Relaxed structures: P63/mmc Mg(10-10) on P212121 Ag2GeO3(010)

6 cells of Mg(10-10) on 2 of Ag2GeO3(010), with [1-210] along [100]; the film is strained by +0.1% and −1.3% in the plane and +0.6% along its normal. The learned potential PET-MAD placed the film on the substrate, for up to three pairs of terminations. DFT then relaxed up to 6 Å on each side of the interface, with the rest of the substrate held and the rest of the film rigid, and the same atoms of each slab alone.

The interface (Ag56Ge28Mg60O84), relaxed in r2SCAN+rVV10:
228
Lattice="9.3033 0 0 0 10.4887 0 0 0 50.4" pbc="T T F"
O 1.635 3.17 6.837
O 6.287 3.17 6.837
O 1.607 6.218 6.784
O 6.259 6.218 6.784
Ag 2.8 1.404 7.143
Ag 7.452 1.404 7.143
Ag 2.659 8.108 7.213
Ag 7.31 8.108 7.213
Ge 2.194 4.722 7.296
Ge 6.846 4.722 7.296
O 3.817 10.026 7.384
O 8.469 10.026 7.384
O 3.381 4.699 8.547
O 8.032 4.699 8.547
Ag 0.121 2.849 8.693
Ag 4.773 2.849 8.693
Ag 4.412 6.551 8.784
Ag 9.064 6.551 8.784
Ge 0.042 9.819 8.868
Ge 4.693 9.819 8.868
O 0.911 8.332 9.008
O 5.563 8.332 9.008
O 1.199 0.668 9.17
O 5.851 0.668 9.17
O 3.561 9.875 10.257
O 8.213 9.875 10.257
O 3.233 2.212 10.441
O 7.885 2.212 10.441
Ge 2.387 0.69 10.526
Ge 7.038 0.69 10.526
Ag 1.97 3.945 10.583
Ag 6.622 3.945 10.583
Ag 2.282 7.648 10.675
Ag 6.934 7.648 10.675
O 0.728 5.638 10.861
O 5.379 5.638 10.861
O 1.638 0.413 12.053
O 6.29 0.413 12.053
Ag 0.087 2.368 12.178
Ag 4.739 2.368 12.178
Ge 4.545 5.916 12.343
Ge 9.197 5.916 12.343
Ag 0.421 9.172 12.323
Ag 5.073 9.172 12.323
O 3.725 7.462 12.417
O 8.377 7.462 12.417
O 3.365 4.606 12.629
O 8.017 4.606 12.629
O 1.039 5.882 13.72
O 5.691 5.882 13.72
O 1.399 3.027 13.932
O 6.051 3.027 13.932
Ag 2.747 1.316 14.025
Ag 7.399 1.316 14.025
Ge 2.22 4.573 14.005
Ge 6.871 4.573 14.005
Ag 2.413 8.121 14.17
Ag 7.064 8.121 14.17
O 3.964 10.076 14.295
O 8.616 10.076 14.295
O 3.014 4.832 15.519
O 7.665 4.832 15.519
Ag 4.565 2.877 15.644
Ag 9.216 2.877 15.644
Ag 4.231 6.561 15.789
Ag 8.882 6.561 15.789
Ge 0.106 9.817 15.808
Ge 4.758 9.817 15.808
O 0.927 8.271 15.882
O 5.578 8.271 15.882
O 1.286 0.638 16.094
O 5.938 0.638 16.094
O 3.612 9.851 17.185
O 8.264 9.851 17.185
O 3.252 2.217 17.397
O 7.904 2.217 17.397
Ge 2.432 0.672 17.471
Ge 7.084 0.672 17.471
Ag 1.905 3.928 17.49
Ag 6.556 3.928 17.49
Ag 2.239 7.612 17.635
Ag 6.891 7.612 17.635
O 0.688 5.657 17.76
O 5.34 5.657 17.76
O 1.638 0.413 18.984
O 6.29 0.413 18.984
Ag 0.087 2.368 19.109
Ag 4.739 2.368 19.109
Ge 4.545 5.916 19.274
Ge 9.197 5.916 19.274
O 3.725 7.462 19.347
O 8.377 7.462 19.347
Ag 0.421 9.172 19.254
Ag 5.073 9.172 19.254
O 3.365 4.606 19.559
O 8.017 4.606 19.559
O 1.039 5.882 20.65
O 5.691 5.882 20.65
O 1.399 3.027 20.862
O 6.051 3.027 20.862
Ge 2.22 4.573 20.936
Ge 6.871 4.573 20.936
Ag 2.747 1.316 20.956
Ag 7.399 1.316 20.956
Ag 2.413 8.121 21.101
Ag 7.064 8.121 21.101
O 3.964 10.076 21.226
O 8.616 10.076 21.226
O 3.014 4.832 22.449
O 7.665 4.832 22.449
Ag 4.565 2.877 22.574
Ag 9.216 2.877 22.574
Ag 4.231 6.561 22.719
Ag 8.882 6.561 22.719
Ge 0.106 9.817 22.739
Ge 4.758 9.817 22.739
O 0.927 8.271 22.813
O 5.578 8.271 22.813
O 1.286 0.638 23.025
O 5.938 0.638 23.025
O 3.612 9.851 24.116
O 8.264 9.851 24.116
O 3.252 2.217 24.328
O 7.904 2.217 24.328
Ge 2.432 0.672 24.401
Ge 7.084 0.672 24.401
Ag 1.905 3.928 24.421
Ag 6.556 3.928 24.421
Ag 2.239 7.612 24.566
Ag 6.891 7.612 24.566
O 0.688 5.657 24.691
O 5.34 5.657 24.691
O 6.36 0.325 25.933
O 1.537 0.45 25.882
Ag 0.096 2.396 26.14
Ge 4.559 6.086 26.15
O 3.68 7.564 26.207
Ag 0.336 9.21 26.159
Ag 4.411 1.972 26.337
Ge 0.017 5.973 26.259
O 8.406 7.449 26.33
O 3.472 4.691 26.411
Ag 4.316 9.702 26.647
O 8.228 4.623 26.731
Ag 7.016 9.079 27.409
O 5.791 6.165 27.48
O 5.796 3.267 27.555
O 1.236 5.945 27.607
Ge 6.776 4.677 27.692
Ag 7.295 1.393 27.816
Ge 2.379 4.572 27.768
O 1.474 3.097 27.923
Ag 2.469 0.724 28
Ag 2.128 8.131 28.049
Ag 4.963 0.701 29.05
O 0.304 9.443 29.011
O 5.609 8.625 29.138
O 3.355 4.411 29.251
Ag 0.084 1.266 29.439
Mg 5.151 3.485 29.482
O 6.756 4.774 29.47
Mg 6.244 6.727 29.611
Ge 3.972 8.213 29.672
Mg 2.2 2.851 29.88
O 8.056 7.242 29.974
Ge 8.291 9.007 30.203
Mg 1.706 9.587 30.449
Ag 8.654 3.638 30.514
O 4.632 6.927 30.821
Mg 7.125 1.07 30.954
Mg 0.141 6.547 31.15
O 3.543 9.356 31.191
Ag 2.875 5.491 31.51
O 0.439 8.514 31.504
Mg 4.111 0.718 31.583
Mg 4.278 7.999 32.447
Mg 1.013 3.849 32.655
Mg 4.156 3.49 32.803
Mg 7.208 3.957 32.766
Mg 8.839 9.236 33.022
Mg 5.984 1.13 34.203
Mg 2.8 6.13 34.35
Mg 9.044 1.357 34.44
Mg 2.83 1.161 34.462
Mg 5.931 6.28 34.534
Mg 9.005 6.266 34.548
Mg 4.385 8.941 35.426
Mg 1.326 8.956 35.49
Mg 1.381 3.707 35.609
Mg 7.462 8.97 35.576
Mg 4.477 3.688 35.67
Mg 7.534 3.711 35.665
Mg 1.306 1.086 37.401
Mg 4.407 1.086 37.401
Mg 7.508 1.086 37.401
Mg 1.306 6.331 37.401
Mg 4.407 6.331 37.401
Mg 7.508 6.331 37.401
Mg 2.857 3.708 38.313
Mg 5.958 3.708 38.313
Mg 9.059 3.708 38.313
Mg 2.857 8.953 38.313
Mg 5.958 8.953 38.313
Mg 9.059 8.953 38.313
Mg 2.855 1.087 40.163
Mg 5.956 1.087 40.163
Mg 9.057 1.087 40.163
Mg 2.855 6.331 40.163
Mg 5.956 6.331 40.163
Mg 9.057 6.331 40.163
Mg 1.303 3.708 41.032
Mg 4.404 3.708 41.032
Mg 7.505 3.708 41.032
Mg 1.303 8.952 41.032
Mg 4.404 8.952 41.032
Mg 7.505 8.952 41.032
Mg 1.302 1.084 42.952
Mg 4.403 1.084 42.952
Mg 7.504 1.084 42.952
Mg 1.302 6.329 42.952
Mg 4.403 6.329 42.952
Mg 7.504 6.329 42.952
Mg 2.852 3.706 43.734
Mg 5.954 3.706 43.734
Mg 9.055 3.706 43.734
Mg 2.852 8.951 43.734
Mg 5.954 8.951 43.734
Mg 9.055 8.951 43.734

The strained slab of P63/mmc Mg(10-10) alone (Mg60), relaxed in r2SCAN+rVV10:
60
Lattice="9.3033 0 0 0 10.4887 0 0 0 25.6" pbc="T T F"
Mg 1.469 1.201 6.924
Mg 4.57 1.201 6.924
Mg 7.672 1.201 6.924
Mg 1.469 6.445 6.924
Mg 4.57 6.445 6.924
Mg 7.672 6.445 6.924
Mg 3.02 3.822 7.704
Mg 6.121 3.822 7.704
Mg 9.222 3.822 7.704
Mg 3.02 9.067 7.704
Mg 6.121 9.067 7.704
Mg 9.222 9.067 7.704
Mg 3.021 1.2 9.624
Mg 6.122 1.2 9.624
Mg 9.223 1.2 9.624
Mg 3.021 6.444 9.624
Mg 6.122 6.444 9.624
Mg 9.223 6.444 9.624
Mg 1.47 3.822 10.494
Mg 4.571 3.822 10.494
Mg 7.673 3.822 10.494
Mg 1.47 9.066 10.494
Mg 4.571 9.066 10.494
Mg 7.673 9.066 10.494
Mg 1.471 1.2 12.343
Mg 4.572 1.2 12.343
Mg 7.673 1.2 12.343
Mg 1.471 6.444 12.343
Mg 4.572 6.444 12.343
Mg 7.673 6.444 12.343
Mg 3.021 3.822 13.255
Mg 6.122 3.822 13.255
Mg 9.223 3.822 13.255
Mg 3.021 9.066 13.255
Mg 6.122 9.066 13.255
Mg 9.223 9.066 13.255
Mg 3.019 1.201 15.105
Mg 6.12 1.201 15.105
Mg 9.221 1.201 15.105
Mg 3.019 6.445 15.105
Mg 6.12 6.445 15.105
Mg 9.221 6.445 15.105
Mg 1.468 3.821 15.975
Mg 4.569 3.821 15.975
Mg 7.67 3.821 15.975
Mg 1.468 9.066 15.975
Mg 4.569 9.066 15.975
Mg 7.67 9.066 15.975
Mg 1.466 1.198 17.895
Mg 4.567 1.198 17.895
Mg 7.668 1.198 17.895
Mg 1.466 6.442 17.895
Mg 4.567 6.442 17.895
Mg 7.668 6.442 17.895
Mg 3.017 3.82 18.676
Mg 6.118 3.82 18.676
Mg 9.219 3.82 18.676
Mg 3.017 9.064 18.676
Mg 6.118 9.064 18.676
Mg 9.219 9.064 18.676

The interface (Ag56Ge28Mg60O84), relaxed in r2SCAN+rVV10:
228
Lattice="9.3033 0 0 0 10.4887 0 0 0 51.84" pbc="T T F"
O 0.366 6.153 6.798
O 5.018 6.153 6.798
Ag 2.047 7.225 7.331
Ag 6.699 7.225 7.331
Ge 4.376 5.913 8.374
Ge 9.027 5.913 8.374
O 3.177 4.633 8.519
O 7.829 4.633 8.519
O 3.622 7.516 8.75
O 8.273 7.516 8.75
Ag 0.585 9.147 8.711
Ag 5.237 9.147 8.711
O 0.866 5.697 9.738
O 5.518 5.697 9.738
O 1.341 2.867 9.889
O 5.992 2.867 9.889
Ge 2.114 4.421 9.919
Ge 6.766 4.421 9.919
Ag 2.701 1.278 10.031
Ag 7.352 1.278 10.031
O 4.02 10.147 10.316
O 8.672 10.147 10.316
Ag 2.34 7.885 10.44
Ag 6.991 7.885 10.44
O 2.906 4.716 11.447
O 7.558 4.716 11.447
Ag 4.555 2.889 11.622
Ag 9.206 2.889 11.622
Ag 4.2 6.387 11.851
Ag 8.852 6.387 11.851
Ge 0.095 9.814 11.855
Ge 4.746 9.814 11.855
O 0.832 8.23 11.957
O 5.484 8.23 11.957
O 1.286 0.6 12.16
O 5.938 0.6 12.16
O 3.612 9.851 13.228
O 8.264 9.851 13.228
O 3.252 2.217 13.441
O 7.904 2.217 13.441
Ge 2.432 0.672 13.514
Ge 7.084 0.672 13.514
Ag 1.905 3.928 13.534
Ag 6.556 3.928 13.534
Ag 2.239 7.612 13.679
Ag 6.891 7.612 13.679
O 0.688 5.657 13.804
O 5.34 5.657 13.804
O 1.638 0.413 15.028
O 6.29 0.413 15.028
Ag 0.087 2.368 15.152
Ag 4.739 2.368 15.152
Ge 4.545 5.916 15.317
Ge 9.197 5.916 15.317
Ag 0.421 9.172 15.297
Ag 5.073 9.172 15.297
O 3.725 7.462 15.391
O 8.377 7.462 15.391
O 3.365 4.606 15.603
O 8.017 4.606 15.603
O 1.039 5.882 16.694
O 5.691 5.882 16.694
O 1.399 3.027 16.906
O 6.051 3.027 16.906
Ag 2.747 1.316 16.999
Ag 7.399 1.316 16.999
Ge 2.22 4.573 16.979
Ge 6.871 4.573 16.979
Ag 2.413 8.121 17.144
Ag 7.064 8.121 17.144
O 3.964 10.076 17.269
O 8.616 10.076 17.269
O 3.014 4.832 18.493
O 7.665 4.832 18.493
Ag 4.565 2.877 18.618
Ag 9.216 2.877 18.618
Ag 4.231 6.561 18.763
Ag 8.882 6.561 18.763
Ge 0.106 9.817 18.782
Ge 4.758 9.817 18.782
O 0.927 8.271 18.856
O 5.578 8.271 18.856
O 1.286 0.638 19.068
O 5.938 0.638 19.068
O 3.612 9.851 20.159
O 8.264 9.851 20.159
Ge 2.432 0.672 20.445
Ge 7.084 0.672 20.445
O 3.252 2.217 20.371
O 7.904 2.217 20.371
Ag 1.905 3.928 20.464
Ag 6.556 3.928 20.464
Ag 2.239 7.612 20.609
Ag 6.891 7.612 20.609
O 0.688 5.657 20.734
O 5.34 5.657 20.734
O 1.638 0.413 21.958
O 6.29 0.413 21.958
Ag 0.087 2.368 22.083
Ag 4.739 2.368 22.083
Ge 4.545 5.916 22.248
Ge 9.197 5.916 22.248
Ag 0.421 9.172 22.228
Ag 5.073 9.172 22.228
O 3.725 7.462 22.321
O 8.377 7.462 22.321
O 3.365 4.606 22.534
O 8.017 4.606 22.534
O 1.039 5.882 23.624
O 5.691 5.882 23.624
O 1.399 3.027 23.836
O 6.051 3.027 23.836
Ag 2.747 1.316 23.93
Ag 7.399 1.316 23.93
Ge 2.22 4.573 23.91
Ge 6.871 4.573 23.91
Ag 2.413 8.121 24.075
Ag 7.064 8.121 24.075
O 3.964 10.076 24.2
O 8.616 10.076 24.2
O 3.014 4.832 25.424
O 7.665 4.832 25.424
Ag 4.565 2.877 25.548
Ag 9.216 2.877 25.548
Ag 4.231 6.561 25.693
Ag 8.882 6.561 25.693
Ge 0.106 9.817 25.713
Ge 4.758 9.817 25.713
O 0.927 8.271 25.787
O 5.578 8.271 25.787
O 1.286 0.638 25.999
O 5.938 0.638 25.999
O 3.638 9.879 27.096
O 8.262 9.854 27.08
O 3.103 2.238 27.246
Ge 7.111 0.691 27.342
O 7.883 2.257 27.304
Ag 1.783 4.068 27.324
Ag 6.499 4.053 27.313
Ge 2.394 0.638 27.381
Ag 2.278 7.782 27.609
O 5.485 5.963 27.744
Ag 7.042 7.774 27.695
O 0.786 5.952 27.853
O 1.589 0.197 28.835
Ag 4.593 2.439 28.76
O 6.334 0.424 28.862
Ag 0.139 2.316 28.914
Ge 4.494 6.204 29.133
O 3.255 4.929 29.186
O 8.046 4.772 29.305
Ge 9.209 6.171 29.31
Ag 5.064 9.314 29.329
O 3.707 7.705 29.442
O 8.445 7.667 29.639
O 1.77 2.908 30.349
O 6.013 2.923 30.292
Ge 6.747 4.47 30.411
Ag 0.081 9.609 30.472
Ag 2.913 0.15 30.628
Ge 2.287 4.524 30.602
O 5.568 5.812 30.552
O 0.829 5.613 30.828
Ag 7.232 0.898 30.884
Ag 0.524 1.672 31.782
Ag 4.525 1.922 31.932
O 3.292 4.858 32.004
O 7.187 4.588 32.154
Mg 5.295 9.887 32.434
Mg 5.14 5.488 32.502
Mg 8.907 5.507 32.532
Mg 8.455 10.266 33.037
Mg 7.078 2.751 33.096
Mg 2.363 0.083 33.237
Mg 2.359 5.24 33.64
Mg 6.946 7.792 34.165
Mg 0.759 7.879 34.153
Mg 0.691 2.64 34.301
Mg 3.877 7.883 34.285
Mg 4.179 2.626 34.44
Mg 6.803 0.097 35.699
Mg 6.829 5.103 35.818
Mg 0.578 5.248 35.994
Mg 0.642 10.458 35.953
Mg 3.781 10.453 36.012
Mg 3.862 5.249 36.133
Mg 2.242 2.622 36.944
Mg 8.43 2.597 36.934
Mg 8.423 7.865 36.942
Mg 2.228 7.834 36.967
Mg 5.382 7.872 36.982
Mg 5.371 2.592 37.111
Mg 2.231 5.226 38.832
Mg 5.332 5.226 38.832
Mg 8.434 5.226 38.832
Mg 2.231 10.47 38.832
Mg 5.332 10.47 38.832
Mg 8.434 10.47 38.832
Mg 0.681 2.603 39.744
Mg 3.782 2.603 39.744
Mg 6.883 2.603 39.744
Mg 0.681 7.848 39.744
Mg 3.782 7.848 39.744
Mg 6.883 7.848 39.744
Mg 0.679 5.226 41.593
Mg 3.78 5.226 41.593
Mg 6.881 5.226 41.593
Mg 0.679 10.471 41.593
Mg 3.78 10.471 41.593
Mg 6.881 10.471 41.593
Mg 2.228 2.603 42.463
Mg 5.329 2.603 42.463
Mg 8.43 2.603 42.463
Mg 2.228 7.847 42.463
Mg 5.329 7.847 42.463
Mg 8.43 7.847 42.463
Mg 2.227 5.224 44.383
Mg 5.328 5.224 44.383
Mg 8.429 5.224 44.383
Mg 2.227 10.468 44.383
Mg 5.328 10.468 44.383
Mg 8.429 10.468 44.383
Mg 0.676 2.601 45.164
Mg 3.777 2.601 45.164
Mg 6.879 2.601 45.164
Mg 0.676 7.846 45.164
Mg 3.777 7.846 45.164
Mg 6.879 7.846 45.164
